Relaxed crystal structures

KTh2O2 (I4/mmm), relaxed in r2SCAN:
{"group": "I4/mmm", "cell": {"a": 3.997, "c": 19.53}, "sites": [["Th", "4e", 0, 0, 0.3149], ["K", "2a", 0, 0, 0], ["O", "4d", 0, 0.5, 0.25]]}

TlLa2O2 (I4/mmm), relaxed in r2SCAN:
{"group": "I4/mmm", "cell": {"a": 4.122, "c": 13.929}, "sites": [["La", "4e", 0, 0, 0.3356], ["Tl", "2a", 0, 0, 0], ["O", "4d", 0, 0.5, 0.25]]}

TlLa2O2 (I4/mmm), relaxed in PBEsol:
{"group": "I4/mmm", "cell": {"a": 4.077, "c": 13.759}, "sites": [["La", "4e", 0, 0, 0.336], ["Tl", "2a", 0, 0, 0], ["O", "4d", 0, 0.5, 0.25]]}

CaLa2O2 (I4/mmm), relaxed in r2SCAN:
{"group": "I4/mmm", "cell": {"a": 4.161, "c": 17.586}, "sites": [["La", "4e", 0, 0, 0.3158], ["Ca", "2a", 0, 0, 0], ["O", "4d", 0, 0.5, 0.25]]}

LiLa2O2 (I4/mmm), relaxed in r2SCAN:
{"group": "I4/mmm", "cell": {"a": 4.249, "c": 13.218}, "sites": [["La", "4e", 0, 0, 0.3348], ["Li", "2a", 0, 0, 0], ["O", "4d", 0, 0.5, 0.25]]}

La2EuO2 (I4/mmm), relaxed in r2SCAN:
{"group": "I4/mmm", "cell": {"a": 4.145, "c": 17.916}, "sites": [["La", "4e", 0, 0, 0.3155], ["Eu", "2a", 0, 0, 0], ["O", "4d", 0, 0.5, 0.25]]}

CaY2O2 (I4/mmm), relaxed in r2SCAN:
{"group": "I4/mmm", "cell": {"a": 3.909, "c": 17.22}, "sites": [["Y", "4e", 0, 0, 0.3118], ["Ca", "2a", 0, 0, 0], ["O", "4d", 0, 0.5, 0.25]]}

SrCe2O2 (I4/mmm), relaxed in r2SCAN:
{"group": "I4/mmm", "cell": {"a": 4.124, "c": 18.651}, "sites": [["Ce", "4e", 0, 0, 0.3103], ["Sr", "2a", 0, 0, 0], ["O", "4d", 0, 0.5, 0.25]]}

La2MgO2 (I4/mmm), relaxed in r2SCAN:
{"group": "I4/mmm", "cell": {"a": 4.113, "c": 15.102}, "sites": [["La", "4e", 0, 0, 0.3287], ["Mg", "2a", 0, 0, 0], ["O", "4d", 0, 0.5, 0.25]]}

CaLa2O2 (I4/mmm), relaxed in PBEsol:
{"group": "I4/mmm", "cell": {"a": 4.116, "c": 17.347}, "sites": [["La", "4e", 0, 0, 0.3162], ["Ca", "2a", 0, 0, 0], ["O", "4d", 0, 0.5, 0.25]]}
